Relaxed structures from a DFT study of Ga(NEt2)3 adsorbed on α-cristobalite SiO2(101) with 4.9 single silanols per nm²

They can include metastable forms and reference structures, such as a clean host or a free molecule. Learned potentials proposed many of the starting structures, and made any amorphous part.

A slab (C12GaH46N3O64Si32), relaxed in r2SCAN+rVV10 with the first 40 atoms held:
158
Lattice="12.8567 0 0 -2.0524 12.6918 0 0 0 32" pbc="T T F"
H 7.08 2.814 5
H 3.353 5.987 5
H -0.375 9.16 5
H 8.755 12.333 5
H 1.73 0.184 5.474
H 10.859 3.357 5.474
H 7.132 6.53 5.474
H 3.405 9.703 5.474
O 5.86 1.102 6.332
O 2.133 4.275 6.332
O 11.262 7.448 6.332
O 7.535 10.621 6.332
Si 6.589 2.542 6.355
Si 2.862 5.715 6.355
Si -0.866 8.888 6.355
Si 8.264 12.061 6.355
Si 2.254 0.294 6.843
O 9.267 0.518 6.773
Si 11.383 3.467 6.843
O 5.539 3.691 6.773
Si 7.656 6.64 6.843
O 1.812 6.864 6.773
Si 3.929 9.813 6.843
O 10.941 10.037 6.773
O 0 2.816 6.898
O 9.129 5.989 6.898
O 5.402 9.162 6.898
O 1.675 12.335 6.898
Si 5.232 0.017 7.345
O 2.383 1.84 7.29
Si 1.505 3.19 7.345
O 11.512 5.013 7.29
Si 10.634 6.363 7.345
O 7.785 8.186 7.29
Si 6.907 9.536 7.345
O 4.058 11.358 7.29
O 7.806 2.577 7.414
O 4.078 5.75 7.414
O 0.351 8.923 7.414
O 9.48 12.096 7.414
Si 1.65 8.067 7.849
Si 9.104 1.721 7.86
O 10.41 2.671 7.865
Si 5.373 4.896 7.851
O 6.684 5.839 7.866
O 2.954 9.019 7.864
Si 10.779 11.236 7.855
O -0.775 12.194 7.863
O 5.282 0.679 8.808
O 1.507 3.82 8.832
O 10.72 6.966 8.829
O 6.924 10.127 8.848
O 1.444 7.509 9.35
O 8.899 1.191 9.377
O 5.12 4.373 9.361
O 10.591 10.666 9.353
Si 4.591 0.388 10.224
O 1.772 11.656 10.156
O 0.054 2.181 10.286
Si 0.852 3.59 10.285
O 9.193 5.366 10.268
Si 10.025 6.761 10.262
Si 6.31 9.874 10.319
O 5.534 8.453 10.352
O 3.541 1.571 10.547
O 9.05 8.02 10.487
O -0.136 4.812 10.647
O 5.287 11.091 10.64
Si 9.352 1.386 10.923
Si 5.623 4.507 10.89
Si 1.951 7.72 10.871
Si 11.061 10.872 10.891
O 7.103 3.893 11.02
O 3.409 7.073 11.079
O -0.305 10.289 11.114
O 10.824 0.772 11.153
O 2.083 9.284 11.266
Si 1.242 10.659 11.327
O -1.705 12.442 11.265
O 5.739 0.408 11.359
Si 12.373 1.127 11.403
O 9.444 2.942 11.363
O 2.041 3.581 11.388
Si 8.617 4.333 11.382
O 11.156 6.743 11.419
O 7.478 9.9 11.437
O 5.705 6.025 11.453
Si 4.929 7.467 11.496
Si 3.329 2.667 11.714
Si 5.003 12.238 11.743
O 4.621 3.641 11.837
Si -0.342 5.945 11.794
O 0.904 6.973 11.848
Si 8.81 9.014 11.752
O 8.306 0.565 11.855
O 10.046 10.069 11.853
O 1.472 11.418 12.759
O 12.552 1.771 12.886
O 8.734 5.01 12.855
H 8.773 5.98 12.91
O 5.055 8.148 12.936
O 8.666 8.073 13.037
O 2.999 1.904 13.118
H 2.382 11.389 13.095
H 3.21 0.961 13.155
H 0.603 1.897 13.19
O 4.587 11.536 13.157
O -0.421 5.288 13.273
H 4.93 10.649 13.322
H 11.821 4.558 13.395
H 3.276 4.737 13.638
H 3.17 6.483 13.613
H 5.382 5.481 13.724
H 7.96 8.136 13.824
H 7.183 10.494 13.953
C 3.42 5.631 14.245
H 2.832 9.035 14.225
H 5.662 3.086 14.369
N 4.887 5.748 14.577
Ga 5.366 7.776 14.723
C 7.016 10.525 15.032
H 4.067 3.084 15.115
H 1.481 5.66 15.097
H 7.807 6.036 15.117
N 7.222 8.041 15.13
H 5.943 10.57 15.226
C 5.112 3.34 15.279
C 2.848 9.105 15.318
H 1.481 10.77 15.293
H 3.186 11.25 15.406
H 7.46 11.449 15.406
C 2.51 5.593 15.452
H 9.071 7.161 15.524
C 5.315 4.799 15.641
H 8.733 9.376 15.616
C 8.01 6.938 15.7
H 2.066 8.414 15.672
C 7.64 9.328 15.718
C 2.445 10.517 15.735
H 6.369 4.981 15.83
N 4.177 8.716 15.767
H 2.605 4.663 16.014
H 5.492 2.713 16.086
H 2.701 6.43 16.122
H 4.774 5.065 16.55
H 7.426 9.375 16.793
H 2.342 10.604 16.818
C 7.8 6.677 17.187
C 4.467 8.923 17.175
H 5.513 8.658 17.348
H 6.742 6.535 17.425
H 4.386 9.989 17.431
H 8.34 5.779 17.494
H 8.167 7.505 17.794
H 3.762 7.049 18.024
H 2.539 8.321 17.998
C 3.602 8.122 18.148
H 3.846 8.384 19.18

A slab (H16O64Si32), relaxed in r2SCAN+rVV10 with the first 40 atoms held:
112
Lattice="12.8567 0 0 -2.0524 12.6918 0 0 0 25" pbc="T T F"
H 7.08 2.814 5
H 3.353 5.987 5
H -0.375 9.16 5
H 8.755 12.333 5
H 1.73 0.184 5.474
H 10.859 3.357 5.474
H 7.132 6.53 5.474
H 3.405 9.703 5.474
O 5.86 1.102 6.332
O 2.133 4.275 6.332
O 11.262 7.448 6.332
O 7.535 10.621 6.332
Si 6.589 2.542 6.355
Si 2.862 5.715 6.355
Si -0.866 8.888 6.355
Si 8.264 12.061 6.355
Si 2.254 0.294 6.843
O 9.267 0.518 6.773
Si 11.383 3.467 6.843
O 5.539 3.691 6.773
Si 7.656 6.64 6.843
O 1.812 6.864 6.773
Si 3.929 9.813 6.843
O 10.941 10.037 6.773
O 0 2.816 6.898
O 9.129 5.989 6.898
O 5.402 9.162 6.898
O 1.675 12.335 6.898
Si 5.232 0.017 7.345
O 2.383 1.84 7.29
Si 1.505 3.19 7.345
O 11.512 5.013 7.29
Si 10.634 6.363 7.345
O 7.785 8.186 7.29
Si 6.907 9.536 7.345
O 4.058 11.358 7.29
O 7.806 2.577 7.414
O 4.078 5.75 7.414
O 0.351 8.923 7.414
O 9.48 12.096 7.414
Si 9.108 1.719 7.849
Si 10.777 11.239 7.845
O 10.408 2.676 7.863
Si 5.376 4.892 7.856
O 6.68 5.846 7.864
Si 1.648 8.065 7.852
O 2.953 9.018 7.866
O -0.773 12.189 7.865
O 5.274 0.624 8.841
O 1.548 3.84 8.819
O 10.642 7.005 8.826
O 6.936 10.161 8.831
O 8.939 1.134 9.346
O 10.549 10.663 9.334
O 5.179 4.329 9.358
O 1.424 7.511 9.353
O 0.138 2.131 10.207
Si 4.642 0.368 10.3
Si 0.893 3.562 10.26
O 9.213 5.35 10.27
Si 10.002 6.763 10.287
O 5.49 8.507 10.279
Si 6.297 9.912 10.286
O 1.8 11.646 10.293
O 3.621 1.573 10.635
O -0.146 4.742 10.614
O 5.277 11.124 10.618
O 8.996 7.97 10.654
Si 11.088 10.851 10.845
Si 9.45 1.363 10.866
Si 5.676 4.511 10.892
Si 1.936 7.657 10.881
O 3.414 7.036 11.026
O -0.308 10.178 10.984
O 10.921 0.743 11.105
O 7.149 3.886 11.087
O 9.553 2.928 11.231
O -1.602 12.411 11.234
Si 12.473 1.098 11.348
O 5.782 6.069 11.31
O 2.05 9.208 11.347
O 5.802 0.372 11.43
O 2.058 3.574 11.383
Si 8.684 4.285 11.377
O 11.19 6.759 11.383
Si 4.939 7.442 11.376
O 7.457 9.929 11.407
Si 1.206 10.586 11.358
O 8.411 0.584 11.832
Si 3.374 2.713 11.758
O 4.643 3.708 11.846
Si -0.371 5.871 11.756
O 0.917 6.848 11.842
Si 8.798 9.104 11.801
O 10.06 10.112 11.841
Si 5.11 12.253 11.766
O -0.162 1.784 12.811
O 1.327 11.334 12.805
O 8.816 4.907 12.867
O 5.14 8.045 12.871
H 4.943 8.975 13.028
H 0.747 1.767 13.143
O 3.011 1.998 13.179
H 9.703 5.09 13.198
O -0.715 5.159 13.177
O 4.968 11.486 13.198
H 3.406 1.134 13.337
H -0.421 4.25 13.298
O 8.674 8.478 13.284
H 7.95 7.867 13.449
H 1.25 10.792 13.594
H 5.561 11.764 13.898

The free adsorbate (C12GaH30N3), relaxed in r2SCAN+rVV10:
46
C12GaH30N3
Ga 0.089 0.119 -0.162
C 3.268 0.506 1.675
C 2.843 -0.207 0.393
N 1.862 0.513 -0.4
C 2.356 1.746 -0.983
C 1.512 2.213 -2.156
H 3.731 1.47 1.461
H 3.99 -0.094 2.233
H 2.401 0.683 2.317
H 2.43 -1.186 0.654
H 3.735 -0.397 -0.224
H 2.432 2.565 -0.247
H 3.384 1.564 -1.331
H 1.923 3.127 -2.587
H 1.482 1.446 -2.933
H 0.485 2.42 -1.845
C -1.245 -3.02 1.774
C -1.533 -2.119 0.577
N -0.342 -1.648 -0.108
C 0.513 -2.665 -0.698
C -0.183 -3.516 -1.757
H -2.174 -3.285 2.283
H -0.758 -3.948 1.472
H -0.592 -2.512 2.487
H -2.203 -2.651 -0.115
H -2.091 -1.243 0.921
H 1.363 -2.155 -1.158
H 0.933 -3.328 0.073
H 0.53 -4.204 -2.216
H -0.606 -2.883 -2.54
H -0.99 -4.115 -1.332
C -1.234 2.673 2.178
C -0.79 2.65 0.718
N -1.16 1.443 0
C -2.583 1.289 -0.244
C -2.87 0.479 -1.498
H -2.319 2.593 2.262
H -0.928 3.602 2.665
H -0.791 1.836 2.723
H -1.215 3.523 0.199
H 0.298 2.761 0.675
H -3.116 0.84 0.61
H -3.011 2.295 -0.365
H -2.433 0.967 -2.372
H -3.945 0.378 -1.656
H -2.445 -0.524 -1.425
